Relaxed structures from a DFT study of these cases:
- MoOCl4 adsorbed on a full inhibitor layer of trimethoxy(propyl)silane (bound by Si(nPr)(OMe)3 + H* → SiC5H13O2* + CH4O; 2.8 per nm²) on amorphous SiO2 with 4.1 OH per nm²
- the reaction O-[C5H13O2Si]* + MoOCl4 → O-MoOCl3* + [C5H13O2Si]Cl at a full inhibitor layer of trimethoxy(propyl)silane (bound by Si(nPr)(OMe)3 + H* → SiC5H13O2* + CH4O; 2.8 per nm²) on amorphous SiO2 with 4.1 OH per nm²
- the reaction O-H* + MoOCl4 → O-MoOCl3* + HCl at a full inhibitor layer of trimethoxy(propyl)silane (bound by Si(nPr)(OMe)3 + H* → SiC5H13O2* + CH4O; 2.8 per nm²) on amorphous SiO2 with 4.1 OH per nm²
- MoOCl4 adsorbed on a full inhibitor layer of trimethoxy(propyl)silane (bound by Si(nPr)(OMe)3 + H* → SiC5H13O2* + CH4O; 2.8 per nm²), less one molecule per cell, on amorphous SiO2 with 4.1 OH per nm²
- the reaction O-H* + MoOCl4 → O-MoOCl3* + HCl at a full inhibitor layer of trimethoxy(propyl)silane (bound by Si(nPr)(OMe)3 + H* → SiC5H13O2* + CH4O; 2.8 per nm²), less one molecule per cell, on amorphous SiO2 with 4.1 OH per nm²
- the reaction O-[C5H13O2Si]* + MoOCl4 → O-MoCl4(O[C5H13O2Si])* at a full inhibitor layer of trimethoxy(propyl)silane (bound by Si(nPr)(OMe)3 + H* → SiC5H13O2* + CH4O; 2.8 per nm²), less one molecule per cell, on amorphous SiO2 with 4.1 OH per nm²

They can include metastable forms and reference structures, such as a clean host or a free molecule. Learned potentials proposed many of the starting structures, and made any amorphous part.

A slab (C15H48O66Si32), relaxed in r2SCAN+rVV10 with the first 34 atoms held:
161
Lattice="12.0481 0 0 -0.1842 12.0409 0 0 0 30" pbc="T T F"
H 6.495 8.504 6
H 1.397 2.37 6.221
H 5.891 4.253 6.189
H 11.44 11.547 6.235
O 0.269 11.591 6.618
O 0.771 2.226 6.933
O 8.161 3.645 7.092
H 10.633 4.226 7.212
Si 6.606 3.958 7.436
Si 6.571 8.685 7.449
Si 0.771 0.764 7.654
O 7.192 10.182 7.744
H 2.94 4.14 7.884
Si 9.444 3.98 8.027
O 5.941 2.668 8.148
O 7.549 7.546 8.092
O 5.076 8.57 8.086
O 2.237 0.405 8.21
O 6.488 5.182 8.481
O 9.145 0.083 8.704
O 11.695 0.874 8.784
O 9.067 5.368 8.81
O 3.884 10.753 8.875
O 9.703 2.679 8.951
Si 7.654 6.183 8.968
Si 7.948 10.878 9.001
Si 3.326 0.06 9.346
Si 10.2 1.178 9.301
Si 4.285 9.267 9.312
O 8.806 9.659 9.647
O 2.968 8.441 9.835
O 6.863 11.426 10.101
O 5.329 9.28 10.562
O 2.308 11.819 10.685
Si 3.021 4.305 9.329
O 3.028 5.898 9.483
O 4.474 1.161 9.663
Si 5.365 2.512 9.663
O 4.383 3.741 9.992
O 1.799 3.608 10.136
O 7.304 6.463 10.519
Si 2.844 7.029 10.591
O 6.556 2.625 10.772
O 10.342 1.087 10.901
Si 9.196 9.471 11.217
O 1.401 6.786 11.298
O 11.742 3.272 11.545
O 10.67 10.026 11.488
O 4.117 7.056 11.611
Si 1.313 3.328 11.657
O 9.013 7.956 11.728
Si 7.111 11.472 11.72
O 9.061 3.161 11.835
Si 10.487 2.333 11.92
Si 4.969 8.418 11.924
O 7.962 0.854 12.033
Si 7.598 2.418 11.994
Si 7.66 7.089 11.963
Si 1.982 0.31 12.115
O 8.168 10.338 12.101
O 1.978 1.941 12.197
O 0.287 11.866 12.302
O 6.404 7.977 12.522
O 1.732 4.575 12.635
Si 1.185 6.112 12.769
Si 11.412 10.644 12.784
O 5.906 11.303 12.793
O 4 9.302 12.867
O 7.945 5.953 13.053
O 0.279 9.409 13.289
O 2.697 11.637 13.253
O 10.759 1.834 13.416
O 11.742 6.063 13.409
O 7.053 2.778 13.47
H 9.333 3.872 13.576
O 1.94 7.198 13.73
Si 3.331 10.316 13.943
O 10.375 11.288 13.863
Si 1.131 8.504 14.327
Si 5.918 11.33 14.443
Si 10.282 0.734 14.506
O 9.299 4.218 14.477
Si 8.582 5.67 14.518
O 8.736 1.077 14.825
H 4.912 7.602 14.755
Si 7.352 1.945 14.867
H 1.037 2.675 14.852
Si 11.293 6.505 14.937
O 9.706 6.797 14.861
O 2.284 9.49 14.869
O 4.472 10.815 14.949
O 6.22 0.794 14.97
O 7.006 10.326 15.089
H 2.503 1.745 15.271
O 0.051 7.874 15.347
H 9.637 9.295 15.359
C 1.802 2.512 15.617
O 7.472 5.609 15.689
O 11.126 0.899 15.849
H 2.347 3.445 15.762
C 5.005 7.645 15.841
O 11.7 5.368 16.005
H 7.129 6.476 16.013
H 7.238 3.846 16.068
O 7.175 2.879 16.152
O 6.355 7.947 16.207
H 4.309 8.386 16.235
H 4.753 6.667 16.253
C 9.657 9.578 16.409
Si 6.944 9.467 16.497
H 9.829 10.652 16.487
O 0.848 11.496 16.704
H 9.745 3.13 16.846
O 1.206 2.147 16.856
H 10.464 9.043 16.904
Si 0.223 0.853 17.006
H 2.232 6.841 16.973
O 8.437 9.23 17.059
H 2.304 10.151 17.196
H 2.773 11.847 17.428
H 4.857 10.25 17.516
C 1.953 11.128 17.523
H 8.945 4.496 17.649
Si 11.624 5.424 17.65
C 9.633 3.658 17.793
C 5.917 10.31 17.784
H 6.155 11.382 17.774
O 10.693 6.752 17.888
C 1.972 6.882 18.037
H 9.513 0.397 18.149
H 1.295 7.737 18.14
H 1.845 4.709 18.192
O 10.904 4.107 18.266
C 1.241 5.591 18.429
H 9.21 2.981 18.534
H 3.721 8.058 18.578
H 1.663 11.062 18.577
C 11.541 0.906 18.703
H 3.948 6.314 18.743
H 10.259 11.076 18.729
C 10.252 0.099 18.901
H 11.37 1.959 18.943
C 3.227 7.127 18.864
H 9.512 7.99 18.994
C 10.2 7.16 19.155
H 5.953 8.664 19.192
C 6.137 9.744 19.193
H 0.253 0.566 19.417
H 1.095 5.565 19.516
H 7.187 9.867 19.471
H 9.665 6.344 19.651
H 11.016 7.491 19.807
H 2.984 7.194 19.927
H 4.186 10.266 19.981
C 5.241 10.412 20.228
C 9.66 0.286 20.292
H 5.424 11.488 20.263
H 8.548 11.763 20.414
H 9.442 1.339 20.484
H 10.176 11.993 21.062
H 5.409 10.008 21.229

A slab (C15Cl4H48MoO67Si32), relaxed in r2SCAN+rVV10 with the first 34 atoms held:
167
Lattice="12.0481 0 0 -0.1842 12.0409 0 0 0 30" pbc="T T F"
H 6.495 8.504 6
H 1.397 2.37 6.221
H 5.891 4.253 6.189
H 11.44 11.547 6.235
O 0.269 11.591 6.618
O 0.771 2.226 6.933
O 8.161 3.645 7.092
H 10.633 4.226 7.212
Si 6.606 3.958 7.436
Si 6.571 8.685 7.449
Si 0.771 0.764 7.654
O 7.192 10.182 7.744
H 2.94 4.14 7.884
Si 9.444 3.98 8.027
O 5.941 2.668 8.148
O 7.549 7.546 8.092
O 5.076 8.57 8.086
O 2.237 0.405 8.21
O 6.488 5.182 8.481
O 9.145 0.083 8.704
O 11.695 0.874 8.784
O 9.067 5.368 8.81
O 3.884 10.753 8.875
O 9.703 2.679 8.951
Si 7.654 6.183 8.968
Si 7.948 10.878 9.001
Si 3.326 0.06 9.346
Si 10.2 1.178 9.301
Si 4.285 9.267 9.312
O 8.806 9.659 9.647
O 2.968 8.441 9.835
O 6.863 11.426 10.101
O 5.329 9.28 10.562
O 2.308 11.819 10.685
Si 3.009 4.305 9.326
O 3.039 5.899 9.46
O 4.473 1.158 9.66
Si 5.356 2.514 9.661
O 4.365 3.734 9.991
O 1.777 3.629 10.135
O 7.29 6.484 10.501
Si 2.859 7.023 10.574
O 6.525 2.629 10.787
O 10.324 1.092 10.907
Si 9.19 9.479 11.22
O 1.408 6.784 11.263
O 10.659 10.047 11.505
O 11.727 3.259 11.563
O 4.13 7.042 11.595
O 9.031 3.169 11.747
Si 1.294 3.326 11.653
O 9.015 7.964 11.733
Si 7.102 11.483 11.717
Si 10.438 2.357 11.928
Si 4.993 8.394 11.922
Si 7.59 2.461 11.994
Si 7.688 7.051 11.951
Si 1.971 0.31 12.11
O 7.896 0.876 12.101
O 8.169 10.358 12.102
O 1.986 1.943 12.178
O 0.266 11.897 12.323
O 6.423 7.926 12.528
O 1.699 4.579 12.635
Si 1.158 6.119 12.726
Si 11.384 10.678 12.803
O 5.88 11.248 12.76
O 8.05 5.835 12.925
O 4.027 9.26 12.892
O 2.679 11.599 13.231
O 11.686 6.112 13.301
O 0.26 9.449 13.314
O 10.691 1.85 13.432
O 7.079 2.871 13.482
O 1.893 7.195 13.712
Si 3.324 10.29 13.93
O 10.337 11.311 13.887
Si 1.103 8.505 14.319
Si 5.879 11.358 14.396
Si 10.254 0.757 14.54
Si 8.525 5.593 14.455
H 1.102 1.955 14.61
O 9.218 4.123 14.635
O 6.18 0.851 14.823
Si 7.336 1.982 14.828
Si 11.253 6.507 14.84
O 9.658 6.713 14.835
O 8.718 1.136 14.931
H 5.507 7.872 14.892
O 2.289 9.454 14.862
O 4.45 10.841 14.934
H 10.077 4.093 15.075
O 6.998 10.434 15.119
H 2.773 1.768 15.198
H 1.967 3.353 15.257
O 7.193 5.763 15.321
O -0.008 7.863 15.312
C 1.821 2.279 15.369
H 9.567 9.343 15.437
O 11.681 5.291 15.826
O 11.115 0.905 15.878
C 5.339 7.932 15.964
Cl 4.482 4.407 16.074
O 6.996 2.863 16.171
H 4.581 8.67 16.217
H 7.256 5.702 16.295
H 5.064 6.957 16.352
C 9.758 9.398 16.509
O 6.598 8.296 16.6
O 0.806 11.382 16.64
O 1.339 2.019 16.683
H 2.425 6.99 16.694
Si 7.109 9.925 16.671
H 10.598 10.07 16.685
H 9.992 8.409 16.89
Si 0.293 0.8 16.958
H 2.376 10.133 17.052
O 4.728 1.543 17.15
O 8.614 9.913 17.208
H 9.715 2.798 17.382
Mo 5.59 2.925 17.431
H 6.884 7.485 17.358
Si 11.835 5.335 17.478
H 4.986 10.767 17.491
C 1.83 10.942 17.533
H 2.165 4.792 17.704
C 2.099 6.977 17.741
H 1.319 7.743 17.819
H 2.533 11.75 17.766
H 9.239 4.443 17.888
O 10.859 6.591 17.866
C 6.017 10.786 17.865
H 6.297 11.844 17.905
C 9.892 3.594 18.112
O 11.269 3.96 18.113
C 1.514 5.594 18.067
H 9.7 0.379 18.337
Cl 7.112 6.185 18.303
H 3.638 8.357 18.425
H 1.395 10.568 18.466
H 4.095 6.653 18.556
C 3.263 7.355 18.65
C 11.773 0.88 18.712
H 10.491 11.052 18.799
C 10.506 0.072 19.012
H 11.64 1.928 18.983
Cl 7.125 2.191 19.001
H 9.639 3.22 19.102
Cl 4.453 3.829 19.211
H 1.474 5.46 19.156
C 10.599 6.993 19.205
H 9.884 7.815 19.179
H 5.903 9.107 19.242
H 0.549 0.522 19.342
C 6.081 10.188 19.279
H 11.518 7.332 19.696
H 2.95 7.351 19.697
H 7.093 10.313 19.675
H 10.16 6.175 19.783
H 4.05 10.682 19.848
C 5.069 10.84 20.212
H 5.236 11.918 20.273
C 10.044 0.229 20.455
H 9.835 1.276 20.685
H 8.951 11.697 20.65
H 5.132 10.428 21.22
H 10.63 11.928 21.152

A slab (C15Cl3H47MoO67Si32), relaxed in r2SCAN+rVV10 with the first 34 atoms held:
165
Lattice="12.0481 0 0 -0.1842 12.0409 0 0 0 30" pbc="T T F"
H 6.495 8.504 6
H 1.397 2.37 6.221
H 5.891 4.253 6.189
H 11.44 11.547 6.235
O 0.269 11.591 6.618
O 0.771 2.226 6.933
O 8.161 3.645 7.092
H 10.633 4.226 7.212
Si 6.606 3.958 7.436
Si 6.571 8.685 7.449
Si 0.771 0.764 7.654
O 7.192 10.182 7.744
H 2.94 4.14 7.884
Si 9.444 3.98 8.027
O 5.941 2.668 8.148
O 7.549 7.546 8.092
O 5.076 8.57 8.086
O 2.237 0.405 8.21
O 6.488 5.182 8.481
O 9.145 0.083 8.704
O 11.695 0.874 8.784
O 9.067 5.368 8.81
O 3.884 10.753 8.875
O 9.703 2.679 8.951
Si 7.654 6.183 8.968
Si 7.948 10.878 9.001
Si 3.326 0.06 9.346
Si 10.2 1.178 9.301
Si 4.285 9.267 9.312
O 8.806 9.659 9.647
O 2.968 8.441 9.835
O 6.863 11.426 10.101
O 5.329 9.28 10.562
O 2.308 11.819 10.685
Si 3.007 4.31 9.325
O 3.023 5.903 9.47
O 4.471 1.162 9.66
Si 5.35 2.518 9.654
O 4.364 3.74 9.99
O 1.778 3.625 10.131
O 7.323 6.46 10.522
Si 2.846 7.028 10.585
O 6.54 2.642 10.757
O 10.336 1.094 10.908
Si 9.186 9.487 11.225
O 1.398 6.785 11.285
O 10.656 10.058 11.499
O 11.743 3.268 11.574
O 4.12 7.046 11.602
O 9.049 3.189 11.737
Si 1.315 3.333 11.657
O 9.014 7.973 11.746
Si 7.1 11.497 11.712
Si 10.452 2.363 11.913
Si 4.982 8.402 11.925
Si 7.604 2.471 11.957
Si 7.685 7.064 11.974
Si 1.983 0.318 12.112
O 7.917 0.89 12.072
O 8.16 10.367 12.101
O 2.004 1.951 12.18
O 0.272 11.919 12.313
O 6.411 7.935 12.527
O 1.732 4.583 12.634
O 5.857 11.305 12.731
Si 1.175 6.118 12.756
Si 11.395 10.693 12.788
O 4.016 9.276 12.881
O 8.011 5.901 13.03
O 2.687 11.616 13.238
O 0.276 9.469 13.296
O 10.671 1.902 13.442
O 7.068 2.882 13.434
O 11.727 6.053 13.393
O 1.905 7.219 13.716
Si 3.335 10.303 13.935
O 10.347 11.342 13.861
H 10.054 3.907 14.326
Si 1.117 8.534 14.317
Si 5.88 11.389 14.374
Si 10.242 0.768 14.53
Si 8.565 5.628 14.538
H 1.003 2.213 14.612
O 9.199 4.135 14.702
O 6.121 0.898 14.804
Si 7.323 1.969 14.759
O 8.691 1.123 14.872
Si 11.308 6.517 14.925
O 9.714 6.721 14.887
O 2.292 9.485 14.869
O 4.47 10.84 14.928
O 7.055 10.525 15.034
H 2.654 1.9 15.204
H 1.947 3.53 15.319
H 6.472 5.652 15.31
O 0.012 7.914 15.318
H 5.475 7.882 15.284
C 1.733 2.464 15.388
H 9.707 9.454 15.382
Cl 4.593 4.446 15.591
O 7.381 5.756 15.618
O 11.073 0.935 15.878
O 11.791 5.387 15.971
O 7.059 2.889 16.098
C 5.538 8.029 16.368
C 9.827 9.508 16.465
Si 7.224 10.074 16.624
O 0.861 11.542 16.618
O 1.22 2.193 16.686
O 6.823 8.5 16.738
H 4.745 8.723 16.668
H 10.77 10.01 16.688
H 5.364 7.075 16.865
H 2.577 7.204 16.94
H 9.844 8.499 16.867
Si 0.257 0.905 16.955
H 2.524 10.402 16.976
O 8.767 10.264 17.057
O 4.586 2.011 17.336
H 9.838 3.079 17.332
Mo 5.695 3.237 17.289
H 5.135 11.096 17.354
C 1.941 11.172 17.476
Si 11.871 5.515 17.616
H 6.672 0.109 17.686
H 1.212 7.965 17.721
C 6.163 11.105 17.735
H 2.594 12.026 17.69
O 10.85 6.765 17.906
C 2.043 7.273 17.895
H 9.276 4.618 18.023
H 2.216 5.09 17.996
C 9.944 3.764 18.18
O 11.299 4.176 18.327
C 1.508 5.877 18.275
H 9.661 0.553 18.43
H 1.562 10.768 18.421
C 11.763 0.982 18.717
Cl 5.088 4.946 18.686
H 3.337 8.851 18.658
H 10.421 11.192 18.83
H 11.669 2.036 18.99
Cl 7.039 2.509 19.014
C 2.956 7.873 18.959
C 10.485 0.213 19.066
H 9.651 3.25 19.093
H 9.773 7.991 19.133
H 3.815 7.231 19.161
C 10.577 7.258 19.208
H 6.028 9.544 19.23
C 6.175 10.629 19.194
H 0.547 0.604 19.324
H 1.412 5.803 19.366
H 11.459 7.748 19.635
H 7.165 10.814 19.622
H 4.107 11.076 19.658
H 10.261 6.453 19.879
H 2.414 8.004 19.9
H 5.402 0.357 20.011
C 5.105 11.312 20.038
C 10.102 0.37 20.532
H 9.934 1.421 20.782
H 9.005 11.861 20.772
H 5.148 10.992 21.081
H 10.897 0.003 21.186

A slab (C15H48O66Si32), relaxed in r2SCAN+rVV10 with the first 34 atoms held:
161
Lattice="12.0481 0 0 -0.1842 12.0409 0 0 0 30" pbc="T T F"
H 6.495 8.504 6
H 1.397 2.37 6.221
H 5.891 4.253 6.189
H 11.44 11.547 6.235
O 0.269 11.591 6.618
O 0.771 2.226 6.933
O 8.161 3.645 7.092
H 10.633 4.226 7.212
Si 6.606 3.958 7.436
Si 6.571 8.685 7.449
Si 0.771 0.764 7.654
O 7.192 10.182 7.744
H 2.94 4.14 7.884
Si 9.444 3.98 8.027
O 5.941 2.668 8.148
O 7.549 7.546 8.092
O 5.076 8.57 8.086
O 2.237 0.405 8.21
O 6.488 5.182 8.481
O 9.145 0.083 8.704
O 11.695 0.874 8.784
O 9.067 5.368 8.81
O 3.884 10.753 8.875
O 9.703 2.679 8.951
Si 7.654 6.183 8.968
Si 7.948 10.878 9.001
Si 3.326 0.06 9.346
Si 10.2 1.178 9.301
Si 4.285 9.267 9.312
O 8.806 9.659 9.647
O 2.968 8.441 9.835
O 6.863 11.426 10.101
O 5.329 9.28 10.562
O 2.308 11.819 10.685
Si 3.005 4.303 9.329
O 3.022 5.898 9.476
O 4.471 1.16 9.66
Si 5.357 2.515 9.662
O 4.364 3.736 9.989
O 1.775 3.629 10.145
O 7.314 6.454 10.524
Si 2.855 7.029 10.584
O 6.524 2.632 10.789
O 10.35 1.108 10.902
Si 9.193 9.466 11.214
O 1.415 6.805 11.3
O 10.675 10.011 11.465
O 11.716 3.3 11.575
O 4.128 7.047 11.604
Si 1.283 3.342 11.663
O 9.015 7.954 11.74
Si 7.117 11.482 11.721
O 9.03 3.174 11.76
Si 10.443 2.368 11.929
Si 4.986 8.405 11.92
O 7.948 0.869 12.031
Si 7.595 2.441 11.991
Si 7.68 7.059 11.972
Si 1.968 0.321 12.101
O 8.178 10.347 12.1
O 1.955 1.95 12.195
O 0.28 11.864 12.302
O 6.413 7.941 12.526
O 1.712 4.588 12.648
Si 1.187 6.132 12.761
Si 11.417 10.625 12.758
O 5.923 11.295 12.807
O 4.008 9.292 12.861
O 8.002 5.909 13.047
O 0.307 9.397 13.242
O 2.703 11.639 13.218
O 10.736 1.802 13.404
O 11.727 6.131 13.364
O 7.062 2.789 13.48
O 1.936 7.198 13.757
Si 3.334 10.325 13.915
O 10.379 11.229 13.86
Si 1.136 8.526 14.32
Si 10.266 0.684 14.47
O 9.376 4.163 14.468
Si 8.622 5.603 14.509
Si 5.911 11.346 14.454
H 4.807 8.126 14.74
O 8.717 1.002 14.786
H 1.834 1.715 14.902
Si 7.375 1.933 14.853
Si 11.314 6.542 14.902
O 9.718 6.748 14.901
O 2.276 9.526 14.862
O 4.451 10.845 14.929
O 6.206 0.815 14.975
H 9.982 3.982 15.195
O 6.953 10.324 15.152
O 0.023 7.928 15.336
H 5.024 6.508 15.409
H 2.172 3.957 15.486
H 2.277 0.149 15.611
C 5.032 7.572 15.647
H 9.457 9.432 15.648
H 2.872 5.535 15.734
O 7.481 5.553 15.656
O 11.106 0.86 15.82
C 2.225 1.222 15.798
H 3.232 1.589 15.995
O 11.759 5.396 15.952
H 7.128 6.421 15.965
H 7.28 3.822 16.082
O 6.336 7.903 16.135
O 7.3 2.852 16.162
C 2.466 4.666 16.268
H 4.267 7.78 16.399
H 4.353 3.65 16.505
Si 6.772 9.454 16.546
C 9.481 9.266 16.727
O 1.396 1.499 16.925
H 9.89 8.277 16.922
O 0.268 11.052 16.994
Si 0.037 0.601 17.088
Si 0.904 5.223 17.086
C 3.555 4.032 17.15
H 10.128 10.015 17.183
H 8.97 0.097 17.316
O 8.186 9.35 17.308
H 4.533 10.055 17.334
H 1.584 9.555 17.461
H 5.696 11.314 17.639
H 3.135 3.161 17.659
H 4.668 5.817 17.686
C 5.548 10.229 17.706
O 1.228 6.642 17.835
C 1.309 10.545 17.823
H 2.194 11.189 17.789
H 11.823 8.095 18.07
O 0.222 4.204 18.164
C 4.172 4.977 18.173
C 8.85 0.438 18.346
H 8.593 1.499 18.307
H 11.016 2.102 18.638
C 0.271 7.313 18.647
C 11.305 1.048 18.701
H 4.92 4.457 18.774
H 3.423 5.397 18.848
H 5.9 7.641 18.812
H 7.82 11.938 18.772
H 0.975 10.462 18.863
H 11.563 6.624 19.037
H 4.222 8.146 19.001
C 10.11 0.206 19.169
C 5.652 9.771 19.168
H 10.184 11.182 19.159
H 0.06 1.006 19.447
H 1.528 3.128 19.359
C 0.811 3.948 19.432
C 5.24 8.317 19.361
H 0.793 7.773 19.487
H 6.675 9.911 19.528
H 1.319 4.834 19.826
H 5.014 10.412 19.785
H 0.019 3.664 20.125
H 9.899 0.451 20.215
H 5.274 8.028 20.413

A slab (C15H48O66Si32), relaxed in r2SCAN+rVV10 with the first 34 atoms held:
161
Lattice="12.0481 0 0 -0.1842 12.0409 0 0 0 30" pbc="T T F"
H 6.495 8.504 6
H 1.397 2.37 6.221
H 5.891 4.253 6.189
H 11.44 11.547 6.235
O 0.269 11.591 6.618
O 0.771 2.226 6.933
O 8.161 3.645 7.092
H 10.633 4.226 7.212
Si 6.606 3.958 7.436
Si 6.571 8.685 7.449
Si 0.771 0.764 7.654
O 7.192 10.182 7.744
H 2.94 4.14 7.884
Si 9.444 3.98 8.027
O 5.941 2.668 8.148
O 7.549 7.546 8.092
O 5.076 8.57 8.086
O 2.237 0.405 8.21
O 6.488 5.182 8.481
O 9.145 0.083 8.704
O 11.695 0.874 8.784
O 9.067 5.368 8.81
O 3.884 10.753 8.875
O 9.703 2.679 8.951
Si 7.654 6.183 8.968
Si 7.948 10.878 9.001
Si 3.326 0.06 9.346
Si 10.2 1.178 9.301
Si 4.285 9.267 9.312
O 8.806 9.659 9.647
O 2.968 8.441 9.835
O 6.863 11.426 10.101
O 5.329 9.28 10.562
O 2.308 11.819 10.685
Si 3.016 4.298 9.325
O 3.04 5.891 9.478
O 4.473 1.157 9.659
Si 5.363 2.508 9.667
O 4.371 3.731 9.994
O 1.778 3.609 10.116
O 7.31 6.448 10.522
Si 2.852 7.029 10.574
O 6.516 2.606 10.812
O 10.331 1.088 10.901
O 1.384 6.826 11.234
Si 9.18 9.459 11.216
O 11.694 3.282 11.512
O 10.659 10.013 11.466
Si 1.257 3.336 11.624
O 4.106 7.055 11.616
O 9.01 7.946 11.736
Si 7.106 11.472 11.721
O 9.021 3.162 11.751
Si 10.433 2.358 11.913
Si 4.98 8.406 11.928
Si 7.597 2.421 12.009
Si 7.674 7.051 11.972
Si 1.959 0.325 12.098
O 7.95 0.848 12.065
O 8.155 10.328 12.102
O 1.937 1.958 12.187
O 0.266 11.871 12.275
O 6.406 7.931 12.519
O 1.633 4.611 12.587
Si 1.118 6.157 12.685
Si 11.411 10.633 12.746
O 5.893 11.297 12.791
O 4.015 9.29 12.887
O 8.003 5.901 13.043
O 0.307 9.412 13.23
O 2.669 11.637 13.237
O 11.65 6.203 13.263
O 10.75 1.819 13.392
O 7.109 2.767 13.513
H 4.008 3.502 13.721
O 1.892 7.19 13.696
Si 3.32 10.323 13.926
O 10.386 11.242 13.859
H 3.708 5.163 14.219
Si 1.119 8.513 14.294
Si 5.907 11.323 14.439
Si 10.34 0.702 14.482
C 4.188 4.23 14.517
O 9.36 4.151 14.499
Si 8.597 5.589 14.516
H 5.262 4.407 14.572
H 1.737 3.451 14.803
Si 11.288 6.544 14.836
H 4.226 7.246 14.76
O 8.812 1.03 14.89
Si 7.434 1.915 14.886
O 9.697 6.726 14.927
O 2.26 9.505 14.861
O 4.434 10.867 14.939
O 6.286 0.772 14.981
H 10.085 4.05 15.126
O 6.932 10.263 15.096
O 0.003 7.913 15.309
O 7.414 5.516 15.616
H 2.408 0.567 15.673
O 11.326 0.862 15.748
H 6.89 6.346 15.729
O 5.995 7.774 15.684
C 2.09 3.609 15.825
C 3.63 3.718 15.84
O 11.802 5.329 15.773
C 4.62 7.396 15.764
H 9.549 9.764 15.818
H 4.068 2.738 16.049
H 7.262 3.795 16.104
O 7.302 2.826 16.198
H 4.538 6.462 16.316
H 4.024 8.158 16.265
Si 6.675 9.146 16.282
H 1.775 2.721 16.378
Si 1.111 4.95 16.633
C 2.435 0.298 16.733
H 3.96 4.368 16.657
O 2.068 6.259 16.846
O 8.112 8.602 16.776
C 9.302 9.375 16.807
H 2.185 11.252 16.824
H 3.384 0.637 17.149
H 10.113 8.729 17.137
Si 11.854 0.537 17.254
H 1.694 8.226 17.34
H 4.598 9.946 17.32
O 1.379 0.938 17.446
O 11.555 10.952 17.418
H 9.207 10.209 17.505
H 8.98 1.081 17.552
H 6.123 11.915 17.583
C 5.628 9.807 17.666
C 1.874 7.265 17.828
O 0.486 4.497 18.077
H 10.981 2.559 18.229
C 6.107 11.107 18.322
H 2.776 7.345 18.44
H 5.59 9.01 18.422
C 10.887 1.499 18.494
H 1.024 7.037 18.478
H -0.115 9.264 18.5
C 9.407 1.105 18.559
C -0.147 10.342 18.653
H 7.139 10.991 18.667
H 1.737 3.012 18.826
H 9.32 0.085 18.952
H 8.643 3.072 19.019
H 0.834 10.68 19.006
C 1.331 3.989 19.103
H 4.186 11.641 19.172
H 2.157 4.676 19.316
H 7.533 1.77 19.433
C 8.586 2.057 19.417
H 11.155 10.562 19.424
H 11.351 1.401 19.483
C 5.221 11.505 19.497
H 5.735 0.396 19.958
H 0.731 3.878 20.006
H 5.226 10.729 20.266
H 8.954 2.076 20.447
